Relaxed point defects in GeLiBO4 (I-4)

Each is one defect in a periodic cell, named by the atoms that it adds and removes. Nearby atoms may have rearranged, and its site needn't be the most stable one. Unless it was free, the lattice is the bulk crystal's, which may come from another functional.

One O vacancy (B15Ge15Li15O59), relaxed in r2SCAN:
104
Lattice="8.9928 4.4964 0 4.4964 -8.9928 0 -20.2338 6.7446 -10.3633" pbc="T T T"
Li -13.477 4.497 -10.36
Ge -11.233 6.764 -10.359
Ge -6.666 2.487 -10.165
O -10.429 -0.952 -9.467
O -10.462 3.548 -9.455
O -16.486 5.447 -9.465
O -7.516 5.396 -9.504
O -11.998 5.463 -9.452
O -10.465 8.051 -9.451
O -11.975 0.957 -9.45
O -7.478 1.001 -9.449
O -14.969 3.507 -9.44
B -11.199 -0.01 -8.651
B -6.746 0.05 -8.66
B -15.734 4.492 -8.644
B -11.236 4.502 -8.645
B -6.848 4.5 -8.632
O -5.682 5.078 -8.066
O -12.162 -0.812 -7.854
O -7.683 -0.75 -7.821
O -10.277 0.76 -7.81
O -5.769 0.791 -7.817
O -12.191 3.728 -7.832
O -7.696 3.745 -7.782
O -14.768 5.255 -7.834
O -10.283 5.269 -7.818
O -7.699 8.225 -7.824
Li -6.744 -2.226 -6.925
Ge -8.977 -0.005 -6.911
Ge -4.495 0.003 -6.913
Li -11.247 2.237 -6.923
Li -6.753 2.216 -6.875
Li -2.219 2.226 -6.9
Ge -4.464 4.433 -6.947
Ge -13.479 4.494 -6.915
Ge -9.024 4.503 -6.877
Li -6.755 6.781 -6.911
O -3.765 5.77 -6.061
O -3.713 -3.201 -6.01
O -5.254 -1.292 -5.999
O -0.772 -1.306 -6.029
O -8.232 1.288 -5.979
O -3.717 1.283 -5.99
O 0.777 1.286 -6.004
O -9.771 3.199 -5.986
O -5.26 3.192 -6.009
O -0.755 3.202 -5.998
B -0.013 -2.265 -5.207
B -4.482 -2.241 -5.182
B -8.999 2.242 -5.164
B -4.485 2.237 -5.177
B 0.013 2.245 -5.183
O -5.435 -3.018 -4.374
O -0.964 -3.027 -4.39
O -3.524 -1.481 -4.375
O 0.958 -1.503 -4.402
O -5.453 1.479 -4.37
O -0.94 1.48 -4.365
O -8.039 3.014 -4.357
O -3.532 3.012 -4.371
O 0.977 3.017 -4.38
O -0.964 5.982 -4.351
Li 0.003 -4.5 -3.451
Ge -2.237 -2.248 -3.452
Ge 6.748 -2.25 -3.451
Ge -2.238 2.239 -3.453
Ge 2.263 2.247 -3.463
Li 0.001 4.491 -3.465
Ge 2.237 -2.238 -3.443
Li -4.471 -0.002 -3.445
Li 0.011 -0.001 -3.378
Li 4.488 -0.003 -3.414
O 5.987 0.952 -2.551
O 3.014 -5.448 -2.547
O 1.474 -3.535 -2.539
O 5.985 -3.544 -2.538
O -1.465 -0.969 -2.548
O 2.991 -0.954 -2.516
O 7.521 -0.963 -2.544
O -3.002 0.951 -2.547
O 1.493 0.981 -2.538
O 3.029 3.537 -2.542
B 2.241 -4.497 -1.731
B 6.759 -4.5 -1.731
B -2.2 0.002 -1.71
B 2.215 0.01 -1.685
B 6.754 0 -1.73
O 1.286 -5.26 -0.918
O 5.792 -5.277 -0.915
O 3.202 -3.733 -0.908
O 7.708 -3.74 -0.903
O 5.793 -0.772 -0.922
O 1.261 -0.694 -0.874
O -1.276 0.765 -0.916
O 3.213 0.786 -0.89
O 7.709 0.766 -0.92
O 5.801 3.725 -0.921
Li 11.217 -2.288 -0.098
Li 6.835 -6.673 -0.039
Ge 4.498 -4.5 -0.021
Ge 9.023 -4.496 -0.007
Li 2.204 -2.189 -0.029
Ge 4.515 0.008 -0.001
Li 6.833 2.307 -0.019
